Relaxed structures from a DFT study of one Ir atom on free-standing graphene with a trivacancy

They can include metastable forms and reference structures, such as a clean host or a free molecule. Learned potentials proposed many of the starting structures, and made any amorphous part.

A slab (C69Ir), relaxed in r2SCAN+rVV10:
70
Lattice="14.7285 0 0 -7.3642 12.7552 0 0 0 14" pbc="T T F"
C 7.362 0.144 0.026
C 9.896 0.149 0.026
C 2.26 0.188 0.026
C 4.827 0.15 0.026
C 12.464 0.187 0.026
C -0.005 1.609 0.027
C 2.405 1.592 0.027
C 4.872 1.558 0.027
C 7.363 1.552 0.026
C 9.851 1.558 0.027
C 12.319 1.591 0.027
C -1.209 2.342 0.027
C 1.201 2.34 0.028
C 3.648 2.273 0.027
C 6.12 2.251 0.027
C 8.603 2.25 0.026
C 11.074 2.273 0.027
C -1.22 3.744 0.028
C 1.213 3.744 0.028
C 3.66 3.689 0.027
C 6.125 3.661 0.027
C 8.599 3.661 0.026
C 11.064 3.689 0.027
C -2.453 4.429 0.027
C 2.447 4.428 0.028
C 4.893 4.374 0.027
C 7.362 4.356 0.026
C 9.829 4.374 0.026
C -0.004 4.461 0.028
C -2.458 5.843 0.027
C 2.452 5.843 0.027
C 4.893 5.783 0.026
C 7.363 5.763 0.026
C 9.83 5.783 0.026
C -0.003 5.867 0.028
C -3.69 6.529 0.026
C 3.683 6.528 0.027
C 6.123 6.46 0.026
C 8.599 6.459 0.026
C -1.236 6.568 0.027
C 1.23 6.567 0.027
C -3.7 7.949 0.026
C 3.695 7.948 0.026
C 6.123 7.858 0.025
C 8.6 7.858 0.025
C -1.24 7.983 0.027
C 1.235 7.982 0.027
C 7.361 8.493 0.024
C -4.939 8.634 0.025
C 4.931 8.633 0.026
C -2.483 8.68 0.026
C -0.003 8.688 0.027
C 2.476 8.679 0.026
C 7.362 9.863 0.024
C -4.98 10.065 0.025
C -2.505 10.102 0.026
C -0.001 10.102 0.026
C 2.501 10.102 0.026
C 4.971 10.062 0.026
C 6.24 10.684 0.025
C 8.481 10.685 0.024
C -3.759 10.797 0.025
C -1.256 10.799 0.026
C 1.249 10.798 0.026
C 3.752 10.795 0.026
C -3.831 12.226 0.026
C -1.268 12.208 0.026
C 1.265 12.207 0.026
C 3.831 12.226 0.026
Ir 7.354 12.383 0.026

A slab (C69Ir, net moment 2 μB), relaxed in r2SCAN+rVV10:
70
Lattice="14.7285 0 0 -7.3642 12.7552 0 0 0 14" pbc="T T F"
C 4.829 0.146 7.008
C 7.363 0.139 7.008
C 9.898 0.145 7.008
C 2.261 0.183 7.009
C 12.466 0.182 7.01
C 7.364 1.548 7.009
C -0.004 1.604 7.014
C 2.406 1.588 7.012
C 4.874 1.554 7.01
C 9.852 1.554 7.01
C 12.32 1.587 7.012
C 6.121 2.247 7.01
C 8.605 2.246 7.01
C -1.208 2.338 7.014
C 1.203 2.336 7.014
C 3.65 2.269 7.012
C 11.075 2.269 7.012
C -1.219 3.74 7.014
C 1.215 3.739 7.014
C 3.662 3.685 7.011
C 6.127 3.657 7.008
C 8.601 3.656 7.008
C 11.065 3.685 7.011
C -2.452 4.425 7.011
C 2.449 4.424 7.012
C 4.895 4.37 7.008
C 7.363 4.352 7.006
C 9.83 4.37 7.008
C -0.002 4.457 7.014
C -2.456 5.838 7.008
C 2.453 5.838 7.008
C 4.894 5.778 7.003
C 7.365 5.758 7
C 9.831 5.779 7.003
C -0.002 5.863 7.01
C -3.689 6.524 7.004
C 3.685 6.524 7.004
C 6.125 6.456 6.998
C 8.601 6.455 6.998
C -1.235 6.564 7.008
C 1.232 6.563 7.008
C -3.699 7.944 7
C 3.697 7.943 7
C 6.125 7.853 6.992
C 8.601 7.854 6.992
C -1.239 7.979 7.005
C 1.236 7.978 7.005
C 7.363 8.489 6.987
C -4.937 8.629 6.994
C 4.933 8.628 6.994
C -2.481 8.675 7.002
C -0.002 8.683 7.005
C 2.478 8.675 7.002
C 7.363 9.858 6.986
C -4.979 10.061 6.995
C -2.504 10.098 7.003
C 0.001 10.097 7.005
C 2.502 10.098 7.003
C 4.973 10.058 6.995
C 6.242 10.68 6.991
C 8.482 10.68 6.991
C -3.758 10.793 7.001
C -1.254 10.795 7.005
C 1.251 10.794 7.005
C 3.754 10.791 7.001
C -3.83 12.221 7.006
C -1.267 12.203 7.007
C 1.266 12.202 7.007
C 3.832 12.222 7.006
Ir 7.355 12.379 7.005

A slab (C69Ir, net moment 2 μB), relaxed in r2SCAN+rVV10:
70
Lattice="14.7285 0 0 -7.3642 12.7552 0 0 0 14" pbc="T T F"
C -1.219 3.739 6.949
C -0.002 4.456 6.95
C 4.829 0.145 6.994
C 7.363 0.138 6.994
C 9.898 0.144 6.993
C 2.261 0.182 6.992
C 12.466 0.181 6.991
C 7.364 1.547 6.981
C -0.004 1.603 6.966
C 2.406 1.587 6.973
C 4.874 1.553 6.98
C 9.852 1.553 6.976
C 12.32 1.586 6.97
C 6.121 2.246 6.976
C 8.604 2.245 6.973
C -1.208 2.337 6.957
C 1.202 2.335 6.96
C 3.65 2.268 6.971
C 11.075 2.268 6.965
C 1.214 3.738 6.953
C 3.662 3.684 6.966
C 6.126 3.656 6.973
C 8.6 3.655 6.969
C 11.065 3.684 6.958
C -2.452 4.424 6.954
C 2.448 4.423 6.961
C 4.895 4.369 6.973
C 7.363 4.351 6.976
C 9.83 4.369 6.966
C -2.456 5.837 6.965
C 2.453 5.838 6.973
C 4.894 5.777 6.987
C 7.364 5.758 6.992
C 9.831 5.778 6.979
C -0.002 5.862 6.962
C -3.689 6.524 6.981
C 3.684 6.523 6.99
C 6.124 6.455 7.003
C 8.6 6.454 6.998
C -1.235 6.563 6.97
C 1.231 6.562 6.975
C -3.699 7.943 7.001
C 3.697 7.942 7.009
C 6.125 7.852 7.027
C 8.601 7.853 7.023
C -1.239 7.978 6.989
C 1.236 7.977 6.992
C 7.363 8.488 7.04
C -4.938 8.628 7.022
C 4.933 8.627 7.027
C -2.481 8.674 7.001
C -0.002 8.683 6.996
C 2.478 8.674 7.006
C -4.979 10.06 7.029
C -2.504 10.097 7.009
C 0 10.096 7.006
C 2.502 10.097 7.013
C 4.973 10.057 7.032
C 6.241 10.679 7.042
C 8.482 10.68 7.041
C -3.758 10.792 7.015
C -1.255 10.794 7.006
C 1.251 10.793 7.008
C 3.754 10.79 7.018
C -3.83 12.221 7.002
C -1.267 12.203 7
C 1.266 12.202 7
C 3.832 12.221 7.002
Ir 7.355 12.378 7.006
C 7.363 9.858 7.051
